Relaxed structures from a DFT study of interstitial H near the interface of amorphous HfO2 on amorphous InGaZnO4

They can include metastable forms and reference structures, such as a clean host or a free molecule. Learned potentials proposed many of the starting structures, and made any amorphous part.

A periodic cell (Ga20HHf40In20O160Zn20, charge -1), relaxed in r2SCAN:
261
Lattice="11 0 0 0 11 0 0 0 26.3517" pbc="T T T"
O 7.825 1.052 0.061
O 6.021 8.402 0.118
In 1.705 9.323 0.226
O 4.359 5.717 0.442
O 5.157 0.088 0.456
Ga 0.86 4.349 0.72
O 3.412 8.272 0.678
In 9.483 2.186 0.874
O 10.367 5.614 0.913
Zn 5.218 2.026 0.989
O 0.195 7.978 1.12
O 7.607 9.782 1.541
Zn 6.973 7.529 1.607
O 7.168 5.445 1.71
In 4.823 9.571 1.815
O 0.732 10.307 1.848
In 1.868 1.053 1.899
In 9.682 9.582 1.861
O 0.759 2.864 1.995
O 1.834 5.378 1.988
Zn 7.249 0.604 2.066
O 3.648 2.159 2.194
In 3.631 6.606 2.219
O 6.613 2.433 2.341
Ga 8.979 5.53 2.265
O 8.782 7.476 2.317
Ga 0.638 6.779 2.466
O 9.244 0.876 2.642
O 9.216 3.677 2.655
O 5.351 7.761 2.796
O 3.191 10.455 2.829
Zn 2.932 3.778 2.895
Zn 6.179 4.212 2.904
O 1.969 7.834 3.137
O 5.835 10.871 3.397
O 4.494 4.878 3.463
Ga 1.607 9.625 3.579
Zn 4.218 0.947 3.712
O 10.457 5.947 3.655
Zn 8.136 2.45 3.839
In 0.097 3.86 3.797
O 10.331 9.315 3.928
O 1.228 0.629 4.098
O 7.684 6.003 4.531
In 9.136 7.623 4.535
In 10.198 0.398 4.603
O 1.989 4.011 4.591
In 5.798 7.201 4.763
Ga 6.837 10.397 4.836
O 3.678 6.822 4.942
O 6.769 3.287 5.013
O 7.302 8.671 4.982
O 8.173 0.693 5.223
O 10.211 2.644 5.207
O 3.745 1.745 5.394
O 2.078 9.441 5.436
In 3.656 4.807 5.552
Ga 7.282 4.817 5.886
In 2.033 0.625 6.097
Zn 5.438 2.166 6.074
Ga 3.01 8.013 6.123
O 5.974 0.1 6.318
O 5.658 5.613 6.309
O 9.935 7.527 6.486
O 10.979 10.751 6.503
O 4.776 8.469 6.699
Zn 0.406 8.807 6.795
Ga 10.658 3.064 6.953
Ga 7.757 0.975 7.089
O 0.092 4.779 7.437
O 8.365 4.887 7.379
O 1.842 7.431 7.4
Ga 4.893 10.138 7.471
O 1.024 1.931 7.611
O 3.304 4.487 7.571
Ga 9.773 6.111 7.606
O 6.497 2.257 7.69
Zn 5.595 6.971 7.724
O 3.155 10.718 7.71
O 9.22 2.164 7.767
O 8.492 10.582 8.043
Zn 1.768 5.606 8.101
In 10.421 0.393 8.458
O 7.248 7.267 8.662
O 0.616 9.53 8.84
In 7.834 3.459 8.927
O 5.795 10.412 9.016
Zn 2.062 2.247 9.169
O 4.549 6.425 9.236
Ga 4.233 4.513 9.26
O 10.289 6.681 9.342
In 7.597 9.191 9.262
Ga 2.401 9.983 9.267
Zn 5.543 1.38 9.447
O 3.971 2.65 9.528
O 6.136 4.468 9.992
O 3.69 8.895 9.974
O 2.442 5.376 10.089
Ga 10.933 8.336 10.101
O 2.163 0.441 10.305
O 7.223 1.935 10.275
O 10.125 0.942 10.419
In 6.375 6.589 10.544
Ga 3.204 7.126 10.516
O 9.036 3.971 10.593
O 9.307 9.056 10.607
Ga 9.671 5.688 10.799
O 1.4 2.733 10.947
O 1.459 7.886 11.055
O 6.509 8.751 11.058
Ga 4.955 9.818 11.107
O 5.084 0.644 11.284
In 8.359 0.634 11.401
Zn 0.654 0.564 11.599
In 3.421 1.804 11.581
Ga 1.771 4.386 11.627
O 8.222 6.454 11.606
Zn 6.846 3.353 11.687
O 4.577 6.726 11.847
O 0.054 5.157 11.877
O 3.576 3.899 12.088
In 9.954 3.195 12.442
O 0.303 9.901 12.545
In 8.689 8.485 12.594
O 4.292 9.388 12.785
O 8.021 2.201 12.866
Ga 4.51 5.217 12.865
Ga 1.13 8.303 12.957
O 8.001 10.497 13.041
O 6.244 4.543 13.12
O 10.867 1.519 13.212
O 10.47 7.397 13.24
O 2.758 0.981 13.37
O 2.065 6.677 13.469
Zn 5.614 8.273 13.495
O 1.278 3.914 13.554
Zn 7.822 5.798 13.648
O 7.304 7.633 13.835
O 9.437 4.611 13.955
Hf 0.283 5.679 14.111
Zn 3.388 10.293 14.205
Zn 10.522 10.415 14.234
Hf 1.489 2.1 14.443
Hf 7.523 1.019 14.62
O 4.282 5.49 14.69
O 1.978 8.865 14.725
O 5.729 2.294 15.04
Hf 3.019 7.101 15.29
O 4.751 8.159 15.296
H 10.605 9.158 15.262
O 9.067 0.092 15.4
Hf 5.724 4.263 15.375
O 7.36 5.289 15.641
O 0.847 0.423 15.655
O 8.484 2.487 15.738
O 6.266 10.872 15.746
O 2.95 2.626 15.823
O 0.178 2.895 15.867
O 1.695 5.581 15.864
O 10.258 6.069 15.87
O 3.708 10.64 16.102
Hf 9.169 4.36 16.181
Hf 4.584 1.336 16.496
Hf 10.102 1.28 16.615
Hf 1.099 9.608 16.673
Hf 5.705 9.167 16.754
O 7.381 8.126 16.98
O 2.302 7.827 17.118
O 5.394 4.31 17.313
Hf 1.766 3.382 17.407
O 10.727 8.18 17.38
Hf 0.587 6.372 17.468
O 10.839 4.339 17.65
O 10.357 10.602 17.818
O 4.958 7.439 17.896
O 8.271 4.705 17.955
O 5.827 1.501 18.056
Hf 6.651 6.178 18.126
Hf 8.928 8.775 18.177
O 9.283 2.03 18.319
O 3.437 2.328 18.261
O 2.153 10.242 18.281
O 0.983 1.929 18.485
O 2.075 5.138 18.58
O 5.045 9.934 18.597
O 7.882 10.441 18.648
Hf 3.454 8.518 18.992
Hf 5.166 3.255 19.144
O 8.034 7.197 19.216
Hf 9.756 3.85 19.31
O 10.538 6.074 19.359
Hf 9.552 0.472 19.633
Hf 2.479 0.836 19.591
O 5.751 5.342 19.684
O 1.602 7.758 19.705
Hf 6.231 0.262 19.785
O 9.885 8.868 20.035
O 6.776 2.539 20.172
O 4.488 1.287 20.364
Hf 1.338 5.749 20.396
O 0.407 0.188 20.576
O 8.564 4.82 20.567
O 2.896 9.946 20.594
O 0.397 4 20.714
O 4.195 7.631 20.666
O 9.6 2.255 20.781
O 4.101 3.851 20.784
Hf 9.211 6.738 20.911
O 8.04 0.218 20.986
Hf 0.726 9.131 21.027
O 2.2 1.976 21.327
O 5.926 9.927 21.471
Hf 4.628 5.74 21.577
Hf 7.49 3.54 21.741
O 0.116 7.015 21.776
Hf 0.32 2.219 21.853
O 7.833 7.836 21.875
O 2.509 5.944 22.003
Hf 4.112 9.221 22.233
Hf 4.052 2.332 22.285
O 6.463 5.21 22.28
Hf 7.843 9.79 22.411
O 2.014 8.703 22.598
O 10.019 9.551 22.586
O 3.964 0.222 22.825
O 6.092 2.42 22.871
O 8.914 5.661 22.895
O 5.038 7.393 23.095
O 4.1 4.29 23.205
O 8.636 2.907 23.292
O 0.565 0.807 23.449
O 0.339 3.385 23.511
Hf 1.482 6.976 23.456
Hf 7.205 6.724 23.56
O 8.468 0.109 24.036
O 7.215 8.755 24.137
O 3.197 2.115 24.27
Hf 9.647 4.419 24.354
Hf 10.355 10.418 24.377
O 6.074 0.296 24.549
O 3.901 9.268 24.514
Hf 7.229 2.008 24.588
O 0.052 6.022 24.615
O 2.91 6.348 24.714
Hf 4.076 0.246 24.846
O 5.846 5.827 24.881
O 0.571 8.63 24.891
Hf 1.156 2.071 24.99
Hf 3.977 4.355 25.166
O 8.435 6.345 25.302
Hf 4.54 7.423 25.316
O 5.528 3.041 25.702
O 8.207 3.598 25.655
Hf 7.23 10.028 25.79
O 10.747 0.826 25.922
O 10.718 3.364 25.933
Hf 10.115 7.273 25.884
O 9.267 9.254 25.921
O 2.235 3.69 26.002
O 2.343 0.392 26.108
Zn 6.864 4.892 26.244

A periodic cell (Ga20HHf40In20O160Zn20, charge -1), relaxed in r2SCAN:
261
Lattice="11 0 0 0 11 0 0 0 26.3517" pbc="T T T"
O 7.88 1.054 0.056
O 6.055 8.397 0.11
In 1.723 9.314 0.233
O 4.379 5.71 0.437
O 5.186 0.086 0.466
Ga 0.867 4.338 0.713
O 3.438 8.266 0.669
In 9.542 2.154 0.9
O 10.382 5.605 0.898
Zn 5.237 2.027 0.995
O 0.204 7.969 1.119
O 7.634 9.785 1.532
Zn 6.982 7.5 1.598
O 7.183 5.425 1.697
In 4.843 9.565 1.818
In 1.882 1.041 1.907
In 9.696 9.556 1.869
O 0.742 10.296 1.852
O 0.747 2.839 1.98
O 1.847 5.362 1.981
Zn 7.269 0.602 2.065
O 3.658 2.152 2.194
Ga 8.994 5.519 2.248
In 3.646 6.598 2.214
O 8.788 7.462 2.316
O 6.627 2.423 2.35
Ga 0.652 6.764 2.462
O 9.228 3.667 2.648
O 9.258 0.865 2.666
O 5.366 7.751 2.79
O 3.201 10.447 2.828
Zn 2.952 3.774 2.893
Zn 6.208 4.205 2.929
O 1.986 7.824 3.117
O 5.85 10.86 3.396
O 4.51 4.876 3.46
O 10.468 5.935 3.646
Ga 1.615 9.611 3.578
Zn 4.233 0.935 3.714
In 0.104 3.844 3.796
Zn 8.16 2.442 3.856
O 10.34 9.295 3.933
O 1.223 0.628 4.099
O 7.682 5.993 4.529
In 9.144 7.601 4.543
In 10.2 0.375 4.622
O 1.996 4.007 4.579
In 5.799 7.203 4.767
Ga 6.846 10.389 4.843
O 3.676 6.822 4.937
O 6.772 3.288 5.006
O 7.312 8.663 4.978
O 8.18 0.682 5.243
O 10.196 2.653 5.214
O 3.745 1.737 5.388
O 2.078 9.434 5.423
In 3.663 4.81 5.544
Ga 7.281 4.815 5.89
In 2.028 0.62 6.093
Zn 5.437 2.162 6.068
Ga 3.009 8.015 6.122
O 5.972 0.092 6.318
O 5.66 5.618 6.313
O 9.924 7.512 6.502
O 10.978 10.733 6.523
O 4.785 8.46 6.689
Zn 0.387 8.791 6.834
Ga 10.633 3.08 6.965
Ga 7.739 0.959 7.111
O 8.345 4.889 7.395
O 1.841 7.441 7.405
O 0.057 4.79 7.486
Ga 4.89 10.127 7.469
O 1.006 1.939 7.596
O 3.292 4.477 7.551
O 6.484 2.256 7.685
Ga 9.734 6.131 7.667
Zn 5.618 6.978 7.733
O 3.139 10.68 7.679
O 9.204 2.163 7.779
Zn 1.756 5.603 8.086
O 8.472 10.571 8.077
In 10.398 0.4 8.472
O 7.254 7.275 8.695
In 7.806 3.463 8.934
O 0.56 9.528 8.886
O 5.776 10.415 9.018
Zn 2.078 2.249 9.132
Ga 4.223 4.521 9.242
O 4.531 6.432 9.213
Ga 2.366 9.964 9.238
In 7.577 9.197 9.333
O 10.21 6.732 9.398
Zn 5.508 1.372 9.45
O 3.965 2.665 9.534
O 6.107 4.482 9.992
O 3.647 8.885 9.958
O 2.448 5.319 10.058
O 2.179 0.466 10.217
Ga 10.885 8.383 10.209
O 7.171 1.952 10.276
O 10.053 0.943 10.439
Ga 3.187 7.098 10.482
O 8.958 4.005 10.625
In 6.355 6.587 10.572
O 9.249 9.095 10.745
O 1.376 2.697 10.934
Ga 9.63 5.718 10.855
O 1.443 7.764 11.007
O 6.415 8.729 11.069
Ga 4.88 9.81 11.111
O 5.031 0.629 11.288
In 8.272 0.638 11.419
Zn 0.672 0.619 11.507
In 3.397 1.816 11.58
Ga 1.74 4.362 11.592
Zn 6.824 3.378 11.689
O 8.185 6.474 11.679
O 4.543 6.696 11.837
O 0.031 5.085 11.865
O 3.502 3.893 12.152
In 9.889 3.178 12.449
O 0.571 9.894 12.402
In 8.63 8.533 12.768
O 4.145 9.349 12.767
O 7.974 2.211 12.88
Ga 4.446 5.223 12.904
Ga 1.183 8.233 12.896
O 7.586 10.568 13.004
O 6.185 4.521 13.146
O 10.766 1.444 13.189
O 10.54 7.31 13.155
O 2.678 1.007 13.351
O 2.124 6.61 13.443
Zn 5.513 8.283 13.466
O 1.175 3.83 13.584
Zn 7.767 5.784 13.667
O 7.166 7.597 13.867
Zn 10.469 10.542 13.922
O 9.41 4.601 13.961
Hf 0.273 5.663 14.094
Zn 3.234 10.276 14.149
H 9.598 9.214 14.203
Hf 1.405 2.059 14.469
Hf 7.325 0.95 14.595
O 4.293 5.492 14.745
O 1.823 8.78 14.751
O 5.578 2.248 15.064
Hf 3.008 7.1 15.292
O 4.696 8.223 15.325
Hf 5.72 4.222 15.387
O 0.578 0.251 15.484
O 8.781 10.954 15.45
O 8.369 2.45 15.681
O 7.36 5.249 15.675
O 5.974 10.828 15.739
O 1.681 5.607 15.85
O 2.827 2.572 15.863
O 0.063 2.76 15.925
O 10.237 6.029 15.862
O 3.247 10.724 16.054
Hf 9.18 4.283 16.158
Hf 4.474 1.236 16.514
Hf 9.899 1.156 16.531
Hf 1.282 9.719 16.712
Hf 5.828 9.032 16.776
O 7.505 8.037 16.93
O 2.382 7.841 17.156
O 10.785 8.25 17.154
O 5.401 4.284 17.327
Hf 0.589 6.4 17.421
Hf 1.732 3.344 17.47
O 10.866 4.343 17.628
O 10.431 10.613 17.81
O 5.069 7.404 17.907
O 5.815 1.469 18.032
O 8.309 4.631 17.955
Hf 6.742 6.099 18.124
Hf 9.023 8.756 18.137
O 9.291 1.986 18.289
O 3.44 2.28 18.272
O 2.204 10.263 18.363
O 5.066 9.925 18.518
O 2.098 5.129 18.56
O 7.921 10.393 18.57
O 0.995 2.007 18.701
Hf 3.524 8.498 19.006
Hf 5.196 3.216 19.132
O 8.105 7.179 19.196
Hf 9.81 3.788 19.282
O 10.582 6.12 19.312
Hf 9.646 0.437 19.623
Hf 6.287 0.254 19.737
Hf 2.53 0.848 19.681
O 5.826 5.292 19.688
O 1.656 7.771 19.706
O 9.964 8.915 19.979
O 6.817 2.498 20.153
O 4.534 1.267 20.377
Hf 1.374 5.759 20.365
O 8.624 4.781 20.539
O 0.48 0.172 20.615
O 2.974 9.925 20.62
O 0.402 4.038 20.735
O 4.256 7.597 20.653
O 9.659 2.217 20.753
O 4.151 3.826 20.783
O 8.094 0.174 20.923
Hf 9.252 6.696 20.898
Hf 0.78 9.122 21.037
O 2.25 1.992 21.394
O 5.97 9.919 21.441
Hf 4.673 5.714 21.571
Hf 7.53 3.527 21.718
O 0.151 7.02 21.755
Hf 0.354 2.242 21.861
O 7.892 7.825 21.855
O 2.545 5.926 21.98
Hf 4.17 9.218 22.245
Hf 4.112 2.328 22.31
O 6.51 5.195 22.275
Hf 7.888 9.776 22.384
O 2.069 8.682 22.607
O 10.059 9.544 22.573
O 4.018 0.218 22.839
O 6.152 2.414 22.871
O 8.952 5.647 22.866
O 5.083 7.379 23.086
O 8.707 2.89 23.248
O 4.146 4.282 23.206
O 0.591 0.812 23.449
Hf 1.525 6.952 23.44
O 0.393 3.393 23.519
Hf 7.242 6.719 23.553
O 8.504 0.116 24.01
O 7.245 8.761 24.114
O 3.249 2.114 24.293
Hf 9.679 4.42 24.337
Hf 10.388 10.412 24.369
O 3.957 9.261 24.51
O 6.112 0.306 24.566
Hf 7.305 1.992 24.569
O 0.091 6.015 24.605
O 2.948 6.334 24.7
Hf 4.116 0.237 24.864
O 5.886 5.831 24.882
O 0.603 8.627 24.885
Hf 1.189 2.061 24.994
Hf 3.994 4.345 25.17
O 8.477 6.354 25.267
Hf 4.576 7.412 25.313
O 8.221 3.611 25.597
O 5.559 3.061 25.725
Hf 7.264 10.021 25.785
O 10.788 0.804 25.922
O 10.729 3.344 25.924
Hf 10.148 7.272 25.865
O 9.292 9.25 25.903
O 2.25 3.687 26.003
O 2.375 0.379 26.112
Zn 6.841 4.829 26.25

A periodic cell (Ga20HHf40In20O160Zn20, charge -1), relaxed in r2SCAN:
261
Lattice="11 0 0 0 11 0 0 0 26.3517" pbc="T T T"
O 7.87 1.064 0.063
O 6.051 8.415 0.112
In 1.726 9.333 0.231
O 4.384 5.726 0.441
O 5.183 0.106 0.47
Ga 0.881 4.358 0.72
O 3.436 8.282 0.676
In 9.529 2.182 0.883
O 10.393 5.626 0.905
Zn 5.239 2.045 0.992
O 0.205 7.991 1.123
O 7.631 9.795 1.538
Zn 6.982 7.516 1.594
O 7.187 5.442 1.691
In 4.846 9.581 1.817
In 1.889 1.063 1.904
In 9.7 9.581 1.861
O 0.75 10.316 1.855
O 0.769 2.868 1.995
O 1.85 5.385 1.994
Zn 7.268 0.618 2.062
O 3.666 2.173 2.201
Ga 8.999 5.535 2.242
In 3.644 6.618 2.208
O 8.785 7.475 2.32
O 6.625 2.444 2.357
Ga 0.651 6.788 2.468
O 9.232 3.687 2.646
O 9.259 0.889 2.652
O 5.366 7.766 2.793
O 3.21 10.466 2.832
Zn 2.954 3.792 2.905
Zn 6.191 4.231 2.9
O 1.984 7.845 3.134
O 5.853 10.88 3.398
O 4.511 4.9 3.474
Ga 1.626 9.637 3.578
Zn 4.238 0.957 3.715
O 10.467 5.954 3.653
Zn 8.15 2.467 3.842
In 0.107 3.867 3.796
O 10.328 9.319 3.931
O 1.232 0.644 4.101
O 7.671 6.009 4.541
In 9.13 7.626 4.53
In 10.2 0.402 4.601
O 1.998 4.019 4.595
In 5.795 7.205 4.765
Ga 6.843 10.403 4.845
O 6.781 3.289 5.029
O 3.678 6.84 4.955
O 7.297 8.675 4.994
O 8.176 0.699 5.232
O 10.202 2.661 5.204
O 3.747 1.756 5.394
O 2.084 9.461 5.434
In 3.647 4.828 5.567
Ga 7.272 4.826 5.896
In 2.032 0.644 6.098
Zn 5.438 2.181 6.069
Ga 3.005 8.033 6.13
O 5.972 0.109 6.326
O 5.644 5.615 6.325
O 9.919 7.542 6.487
O 10.978 10.757 6.504
O 4.767 8.482 6.719
Zn 0.395 8.817 6.8
Ga 10.636 3.085 6.952
Ga 7.744 0.996 7.091
O 0.075 4.798 7.444
O 8.348 4.906 7.395
O 1.825 7.455 7.399
Ga 4.885 10.156 7.478
O 1.007 1.954 7.604
O 3.277 4.529 7.59
Ga 9.758 6.129 7.611
O 6.473 2.269 7.702
Zn 5.562 6.972 7.739
O 3.148 10.735 7.711
O 9.199 2.184 7.768
Zn 1.739 5.642 8.125
O 8.471 10.601 8.05
In 10.41 0.407 8.445
O 7.217 7.27 8.674
In 7.807 3.482 8.936
O 0.603 9.546 8.856
O 5.768 10.43 9.039
Zn 2.007 2.316 9.178
In 7.575 9.197 9.249
Ga 4.196 4.549 9.278
O 4.518 6.458 9.27
O 10.272 6.707 9.346
Ga 2.386 10.018 9.269
Zn 5.503 1.413 9.444
O 3.93 2.692 9.544
O 6.1 4.482 10.009
O 3.652 8.923 10.009
O 2.402 5.42 10.123
Ga 10.908 8.368 10.125
O 2.139 0.497 10.278
O 7.189 1.963 10.277
O 10.111 0.94 10.403
O 9.036 3.98 10.586
In 6.337 6.599 10.558
Ga 3.163 7.159 10.563
O 9.267 9.056 10.606
Ga 9.634 5.708 10.789
O 1.337 2.798 10.952
O 1.413 7.916 11.107
O 6.5 8.768 11.063
Ga 4.951 9.857 11.108
O 5.048 0.692 11.288
In 8.342 0.662 11.371
Zn 0.656 0.604 11.577
In 3.378 1.854 11.576
O 8.179 6.444 11.616
Zn 6.774 3.33 11.714
Ga 1.701 4.446 11.679
O 10.992 5.245 11.922
O 4.555 6.753 11.891
O 3.494 3.926 12.139
In 9.892 3.248 12.468
O 0.244 9.922 12.526
In 8.546 8.45 12.552
O 4.29 9.45 12.784
O 7.944 2.165 12.887
Ga 4.463 5.227 12.896
Ga 1.071 8.322 13.002
O 8.007 10.493 13.004
O 6.189 4.521 13.14
O 10.768 1.532 13.183
O 2.61 1 13.303
O 10.373 7.492 13.35
O 2.03 6.592 13.422
Zn 5.458 8.192 13.522
O 1.137 3.905 13.589
Zn 7.756 5.779 13.739
O 7.189 7.603 13.842
O 9.363 4.599 13.993
Zn 10.313 10.692 13.963
Zn 3.29 10.319 14.146
Hf 0.197 5.76 14.162
Hf 1.419 2.117 14.47
Hf 7.414 0.922 14.609
O 1.93 8.915 14.649
O 4.252 5.465 14.72
O 5.652 2.22 15.051
Hf 2.876 6.998 15.298
O 4.623 8.121 15.323
Hf 5.667 4.199 15.395
H 0.9 7.146 15.415
O 8.983 10.847 15.362
O 0.677 0.295 15.514
O 8.402 2.306 15.721
O 7.335 5.172 15.692
O 6.099 10.788 15.714
O 2.894 2.541 15.822
O 0.05 2.776 15.906
O 10.156 5.934 15.935
O 1.836 5.264 16.054
O 3.391 10.68 16.076
Hf 9.175 4.197 16.219
Hf 4.526 1.235 16.519
Hf 10 1.129 16.567
Hf 5.765 8.994 16.736
Hf 1.312 9.7 16.702
O 7.472 8.049 16.926
O 2.384 7.836 17.16
O 10.771 8.271 17.156
O 5.371 4.265 17.328
Hf 0.605 6.385 17.343
Hf 1.821 3.438 17.431
O 10.892 4.317 17.667
O 10.484 10.608 17.832
O 5.067 7.385 17.931
O 5.861 1.462 18.031
O 8.3 4.593 17.978
Hf 6.736 6.098 18.127
Hf 9.022 8.747 18.135
O 3.483 2.291 18.241
O 9.336 1.989 18.287
O 2.231 10.271 18.34
O 5.094 9.912 18.507
O 2.144 5.136 18.634
O 7.968 10.418 18.564
O 1.044 2.037 18.67
Hf 3.53 8.501 19.02
Hf 5.216 3.208 19.145
O 8.104 7.176 19.187
Hf 9.844 3.78 19.307
O 10.594 6.148 19.299
Hf 9.655 0.429 19.632
Hf 2.527 0.88 19.642
Hf 6.3 0.242 19.728
O 5.839 5.285 19.691
O 1.67 7.801 19.73
O 9.959 8.928 19.985
O 6.843 2.504 20.161
O 4.552 1.281 20.357
Hf 1.363 5.785 20.36
O 0.498 0.182 20.609
O 8.646 4.79 20.551
O 2.989 9.94 20.613
O 4.268 7.605 20.666
O 9.681 2.206 20.761
O 4.174 3.826 20.793
O 0.404 4.053 20.765
O 8.095 0.176 20.925
Hf 9.26 6.711 20.889
Hf 0.789 9.138 21.04
O 2.266 1.998 21.383
O 5.975 9.923 21.441
Hf 4.667 5.72 21.575
Hf 7.529 3.551 21.72
O 0.142 7.051 21.77
Hf 0.376 2.246 21.861
O 7.897 7.835 21.855
O 2.543 5.941 21.983
Hf 4.172 9.233 22.242
Hf 4.119 2.333 22.307
O 6.508 5.216 22.278
Hf 7.892 9.786 22.387
O 2.074 8.701 22.613
O 10.055 9.57 22.578
O 4.028 0.231 22.839
O 6.155 2.427 22.877
O 8.953 5.662 22.88
O 5.083 7.397 23.099
O 8.704 2.91 23.25
O 4.145 4.293 23.209
Hf 1.528 6.966 23.436
O 0.606 0.821 23.457
O 0.397 3.398 23.526
Hf 7.245 6.733 23.554
O 8.504 0.135 24.018
O 7.254 8.772 24.12
O 3.252 2.126 24.294
Hf 9.691 4.428 24.334
Hf 10.391 10.431 24.371
O 3.95 9.277 24.52
O 6.114 0.314 24.567
Hf 7.307 2 24.566
O 0.095 6.03 24.607
O 2.949 6.347 24.706
Hf 4.117 0.252 24.864
O 5.889 5.842 24.883
O 0.602 8.646 24.889
Hf 1.196 2.078 25
Hf 4.004 4.359 25.171
O 8.477 6.368 25.282
Hf 4.576 7.427 25.309
O 8.242 3.609 25.612
O 5.569 3.076 25.726
Hf 7.266 10.034 25.787
O 10.785 0.829 25.926
O 10.746 3.368 25.934
Hf 10.152 7.285 25.866
O 9.295 9.268 25.912
O 2.265 3.699 26.013
O 2.376 0.398 26.118
Zn 6.866 4.848 26.237
